Relaxed structures: P3121 BeF2(10-10) on Pca21 HfO2(110)

3 cells of BeF2(10-10) on 2 of HfO2(110), with [0001] along [001]; the film is strained by +4.6% and −1.1% in the plane and −0.6% along its normal. The learned potential PET-MAD placed the film on the substrate, for up to three pairs of terminations. DFT then relaxed up to 6 Å on each side of the interface, with the rest of the substrate held and the rest of the film rigid, and the same atoms of each slab alone.

The interface (Be45F90Hf40O80), relaxed in r2SCAN+rVV10:
255
Lattice="5.0371 0 0 0 14.4806 0 0 0 51.84" pbc="T T F"
O 2.795 5.448 6.709
O 2.795 12.689 6.709
Hf 2.341 3.586 7.475
Hf 2.341 10.826 7.475
O 1.345 1.646 7.596
O 3.802 1.599 7.594
Hf 2.594 7.216 7.643
O 3.802 8.839 7.594
O 1.345 8.886 7.596
Hf 2.594 14.456 7.643
O 0.573 4.338 7.755
O 0.573 11.579 7.755
O 1.236 6.777 9.096
O 1.236 14.017 9.096
Hf 0.006 1.331 9.219
O 3.14 4.017 9.181
Hf 0.006 8.572 9.219
O 3.14 11.258 9.181
O 3.785 6.713 9.25
O 3.785 13.953 9.25
Hf 0.004 5.002 9.536
Hf 0.004 12.242 9.536
O 0.665 3.06 10.057
O 0.665 10.3 10.057
O 3.188 1.602 10.412
O 3.188 8.843 10.412
Hf 2.492 6.926 10.995
Hf 2.492 14.167 10.995
Hf 2.506 3.368 11.126
Hf 2.506 10.608 11.126
O 1.266 5.207 11.249
O 1.266 12.447 11.249
O 0.689 0.696 11.302
O 0.689 7.936 11.302
O 3.778 5.075 11.351
O 3.778 12.315 11.351
O 3.213 0.195 12.799
O 1.261 3.036 12.764
O 3.213 7.435 12.799
O 1.261 10.276 12.764
O 3.779 2.921 12.874
O 3.779 10.162 12.874
Hf 0.003 4.745 13.02
Hf 0.003 11.985 13.02
Hf 0.003 1.247 13.147
Hf 0.003 8.488 13.147
O 0.694 6.545 13.653
O 0.694 13.785 13.653
O 3.213 5.05 14.086
O 3.213 12.291 14.086
Hf 2.522 3.107 14.592
Hf 2.522 10.348 14.592
Hf 2.522 6.85 14.72
Hf 2.522 14.091 14.72
O 1.261 1.434 14.865
O 0.694 4.16 14.94
O 1.261 8.674 14.865
O 0.694 11.401 14.94
O 3.779 1.319 14.975
O 3.779 8.559 14.975
O 3.213 3.668 16.416
O 1.261 6.509 16.381
O 3.213 10.908 16.416
O 1.261 13.749 16.381
O 3.779 6.394 16.491
O 3.779 13.635 16.491
Hf 0.003 0.978 16.637
Hf 0.003 8.218 16.637
Hf 0.003 4.721 16.764
Hf 0.003 11.961 16.764
O 0.694 2.778 17.27
O 0.694 10.018 17.27
O 3.213 1.283 17.703
O 3.213 8.523 17.703
Hf 2.522 6.581 18.209
Hf 2.522 13.821 18.209
Hf 2.522 3.083 18.337
Hf 2.522 10.323 18.337
O 1.261 4.907 18.482
O 1.261 12.147 18.482
O 0.694 0.393 18.557
O 3.779 4.792 18.593
O 0.694 7.634 18.557
O 3.779 12.032 18.593
O 1.256 2.707 19.963
O 3.188 7.165 20.016
O 1.257 10.004 20.011
O 3.783 2.611 20.084
O 3.194 14.328 20.065
Hf 0.015 4.437 20.23
O 3.769 9.946 20.172
Hf 0.032 11.689 20.251
Hf 5.016 0.94 20.361
Hf 5.006 8.179 20.364
O 0.639 6.256 20.873
O 0.719 13.488 20.888
O 3.19 4.741 21.246
O 3.449 12.078 21.685
Hf 2.542 2.847 21.824
Hf 2.536 10.011 21.925
Hf 2.514 6.496 21.995
O 1.223 1.199 22.147
O 0.717 3.838 22.131
O 1.243 8.371 22.118
Hf 2.419 13.879 22.093
O 3.763 1.037 22.18
O 3.743 8.238 22.186
O 0.82 11.166 22.247
O 3.377 3.224 23.575
O 1.242 6.064 23.574
O 3.778 6.078 23.572
Hf 4.576 11.958 23.599
Hf 0.046 7.646 23.692
O 3.325 10.412 23.672
O 1.01 13.62 23.681
Hf 4.983 0.843 23.832
O 3.561 13.687 23.845
Hf 4.951 4.383 23.902
O 0.72 2.621 24.746
O 0.683 8.492 25.253
F 4.684 11.321 25.598
F 4.831 0.368 25.91
F 4.667 5.088 25.863
F 2.591 6.752 26.041
F 2.741 1.734 26.057
Be 1.609 2.854 26.054
F 2.268 11.531 26.094
F 2.369 4.247 26.343
Be 1.709 8.069 26.312
Be 3.512 10.56 26.406
F 2.923 9.159 26.463
Be 3.322 5.504 26.575
Be 3.591 0.689 26.774
Be 1.822 12.741 26.788
F 2.741 13.868 26.914
F 0.744 2.704 27.386
F 0.922 7.708 27.657
F 0.661 12.695 27.688
F 3.929 10.907 27.901
F 3.904 5.96 27.979
F 3.996 1.108 28.178
Be 0.121 6.732 28.546
Be 0.191 1.961 28.604
Be 0.054 11.586 28.634
F 1.132 5.657 29.05
F 1.272 0.973 29.101
F 1.161 10.601 29.052
F 4.708 2.843 29.768
F 4.648 7.569 29.769
F 4.608 12.395 29.831
F 2.418 3.833 30.206
F 2.424 8.696 30.196
F 2.389 13.503 30.218
Be 1.807 0.447 30.441
Be 1.757 5.233 30.384
Be 1.758 10.066 30.397
Be 3.489 2.856 30.747
Be 3.457 7.662 30.744
Be 3.409 12.492 30.797
F 2.894 1.429 30.947
F 2.801 6.269 30.895
F 2.791 11.092 30.938
F 0.625 0.337 31.448
F 0.625 5.164 31.448
F 0.625 9.991 31.448
F 3.982 3.357 32.12
F 3.982 8.184 32.12
F 3.982 13.01 32.12
Be 0.106 4.267 32.593
Be 0.106 9.094 32.593
Be 0.106 13.921 32.593
F 1.257 3.344 33.067
F 1.257 8.171 33.067
F 1.257 12.997 33.067
F 4.629 0.334 33.742
F 4.629 5.161 33.742
F 4.629 9.988 33.742
F 2.379 1.375 34.209
F 2.379 6.202 34.209
F 2.379 11.029 34.209
Be 1.802 2.801 34.407
Be 1.802 7.628 34.407
Be 1.802 12.455 34.407
Be 3.452 0.388 34.752
Be 3.452 5.215 34.752
Be 3.452 10.042 34.752
F 2.881 3.785 34.944
F 2.881 8.612 34.944
F 2.881 13.439 34.944
F 0.625 2.751 35.419
F 0.625 7.578 35.419
F 0.625 12.405 35.419
F 3.982 0.943 36.091
F 3.982 5.77 36.091
F 3.982 10.597 36.091
Be 0.106 1.854 36.563
Be 0.106 6.681 36.563
Be 0.106 11.508 36.563
F 1.257 0.93 37.038
F 1.257 5.757 37.038
F 1.257 10.584 37.038
F 4.629 2.748 37.713
F 4.629 7.574 37.713
F 4.629 12.401 37.713
F 2.379 3.789 38.18
F 2.379 8.615 38.18
F 2.379 13.442 38.18
Be 1.802 0.388 38.377
Be 1.802 5.215 38.377
Be 1.802 10.041 38.377
Be 3.452 2.802 38.722
Be 3.452 7.629 38.722
Be 3.452 12.455 38.722
F 2.881 1.372 38.915
F 2.881 6.199 38.915
F 2.881 11.026 38.915
F 0.625 0.337 39.39
F 0.625 5.164 39.39
F 0.625 9.991 39.39
F 3.997 3.343 40.068
F 3.997 8.17 40.068
F 3.997 12.997 40.068
Be 0.115 4.264 40.536
Be 0.115 9.091 40.536
Be 0.115 13.918 40.536
F 1.277 3.365 41.033
F 1.277 8.192 41.033
F 1.277 13.019 41.033
F 4.645 0.339 41.687
F 4.645 5.166 41.687
F 4.645 9.993 41.687
F 2.459 1.461 42.214
F 2.459 6.288 42.214
F 2.459 11.115 42.214
Be 1.841 2.87 42.379
Be 1.841 7.697 42.379
Be 1.841 12.524 42.379
Be 3.494 0.433 42.733
Be 3.494 5.26 42.733
Be 3.494 10.086 42.733
F 2.863 3.874 42.927
F 2.863 8.7 42.927
F 2.863 13.527 42.927
F 0.651 2.747 43.385
F 0.651 7.574 43.385
F 0.651 12.4 43.385
F 4.154 0.894 44.057
F 4.154 5.721 44.057
F 4.154 10.548 44.057
Be 0.445 1.552 44.307
Be 0.445 6.379 44.307
Be 0.445 11.206 44.307
F 1.483 1.043 45.104
F 1.483 5.87 45.104
F 1.483 10.696 45.104
